Relaxed surfaces of LaThSr4W4N12 (Cmmm)

Miller indices refer to the conventional cell with roughly a = 5.6 Å, b = 20.6 Å, c = 5.6 Å. A slab's termination, or an adsorbate's site, needn't be the most stable one. Unless it was free, the lattice is the bulk crystal's, which may come from another functional.

A (010) slab with LaN12Sr2ThW4 beyond the crystal's formula (4 La, 48 N, 14 Sr, 4 Th and 16 W atoms), relaxed in r2SCAN:
86
Lattice="7.9461 0 0 0.0016 7.9461 0 0 0 33.5865" pbc="T T F"
N 0.123 0.123 7.84
N 3.85 0.124 7.84
N 0.124 3.85 7.84
N 3.85 3.849 7.839
Sr 1.987 1.986 7.94
Sr 5.96 1.986 7.886
Sr 1.987 5.959 7.886
W 3.978 3.977 9.602
W 7.942 3.977 9.602
W 3.979 7.941 9.602
W 7.943 7.941 9.602
N 5.959 0.061 10.053
N 3.993 1.986 10.099
N 7.926 1.986 10.099
N 5.96 3.912 10.053
N 1.987 3.993 10.099
N 0.062 5.959 10.053
N 3.913 5.959 10.053
N 1.988 7.926 10.099
La 5.96 5.959 11.57
La 1.987 1.986 11.669
Th 5.959 1.986 11.653
Th 1.987 5.959 11.653
N 5.959 0.015 13.324
N 3.998 1.987 13.347
N 7.921 1.986 13.346
N 1.987 3.998 13.347
N 5.96 3.957 13.325
N 0.016 5.959 13.324
N 3.959 5.959 13.325
N 1.988 7.921 13.346
W 3.978 3.977 13.738
W 7.942 3.977 13.735
W 3.978 7.942 13.735
W 7.943 7.942 13.736
Sr 1.985 1.985 15.397
Sr 5.961 1.985 15.409
Sr 1.986 5.961 15.409
Sr 5.962 5.96 15.39
N 3.98 3.979 15.562
N 7.94 3.979 15.558
N 3.981 7.939 15.558
N 7.941 7.94 15.56
N 1.981 1.98 18.024
N 5.967 1.981 18.028
N 1.982 5.966 18.028
N 5.967 5.966 18.026
Sr 3.975 3.975 18.19
Sr 7.946 3.975 18.177
Sr 3.976 7.945 18.177
Sr 7.947 7.945 18.197
W 1.983 1.983 19.849
W 5.964 1.983 19.852
W 1.984 5.964 19.852
W 5.965 5.964 19.85
N 3.973 1.962 20.239
N 1.963 3.973 20.239
N 5.986 3.974 20.24
N 3.975 5.985 20.24
N 2.002 0.001 20.262
N 5.945 0 20.263
N 0.001 2.002 20.262
N 0.002 5.945 20.263
Th 3.973 0.001 21.933
Th 0.001 3.973 21.933
La 3.974 3.973 21.917
La 0.001 0.001 22.016
N 2.048 0 23.533
N 5.899 0 23.534
N 0.001 2.048 23.533
N 3.974 1.967 23.487
N 1.968 3.973 23.487
N 5.981 3.973 23.487
N 0.001 5.899 23.534
N 3.975 5.98 23.487
W 1.983 1.983 23.985
W 5.965 1.982 23.985
W 1.983 5.964 23.985
W 5.966 5.964 23.985
Sr 3.974 3.973 25.647
Sr 3.974 0 25.7
N 2.111 2.11 25.747
N 5.837 2.11 25.747
Sr 0.001 3.974 25.7
N 2.111 5.836 25.747
N 5.837 5.836 25.747

A (010) slab (1 La, 12 N, 4 Sr, 1 Th and 4 W atoms), relaxed in r2SCAN:
22
Lattice="5.6182 0 0 0 5.6193 0 0 0 23.3726" pbc="T T F"
N 0 0 7.822
N 2.809 2.81 7.822
Sr 2.809 0 7.987
Sr 0 2.81 8.012
W 0 0 9.639
W 2.809 2.81 9.639
N 1.421 1.388 10.034
N 4.197 1.388 10.034
N 1.421 4.231 10.034
N 4.197 4.231 10.034
Th 2.809 0 11.686
La 0 2.81 11.686
N 1.421 1.388 13.339
N 4.197 1.388 13.339
N 1.421 4.231 13.339
N 4.197 4.231 13.339
W 0 0 13.734
W 2.809 2.81 13.733
Sr 2.809 0 15.385
Sr 0 2.81 15.361
N 0 0 15.551
N 2.809 2.81 15.55

A (010) slab with LaN12Sr2ThW4 beyond the crystal's formula (2 La, 24 N, 6 Sr, 2 Th and 8 W atoms), relaxed in r2SCAN:
42
Lattice="5.6182 0 0 0 5.6193 0 0 0 33.5865" pbc="T T F"
Sr 2.809 0 7.722
N 0 0 7.831
N 2.809 2.81 7.831
W 0 0 9.559
W 2.809 2.81 9.559
N 1.442 1.368 10.111
N 4.176 1.368 10.111
N 1.442 4.252 10.111
N 4.176 4.252 10.111
La 0 2.81 11.53
Th 2.809 0 11.576
N 1.416 1.393 13.35
N 4.203 1.393 13.35
N 1.416 4.226 13.35
N 4.203 4.226 13.35
W 2.809 2.81 13.749
W 0 0 13.751
Sr 2.809 0 15.396
Sr 0 2.81 15.379
N 0 0 15.565
N 2.809 2.81 15.562
N 2.809 0 18.024
N 0 2.81 18.021
Sr 0 0 18.208
Sr 2.809 2.81 18.19
W 2.809 0 19.837
W 0 2.81 19.835
N 1.416 1.416 20.236
N 4.203 1.416 20.236
N 1.416 4.203 20.236
N 4.203 4.203 20.236
Th 2.809 2.81 22.01
La 0 0 22.056
N 1.442 1.442 23.476
N 4.176 1.442 23.476
N 1.442 4.177 23.476
N 4.176 4.177 23.476
W 2.809 0 24.028
W 0 2.81 24.028
N 2.809 0 25.756
N 0 2.81 25.756
Sr 2.809 2.81 25.865
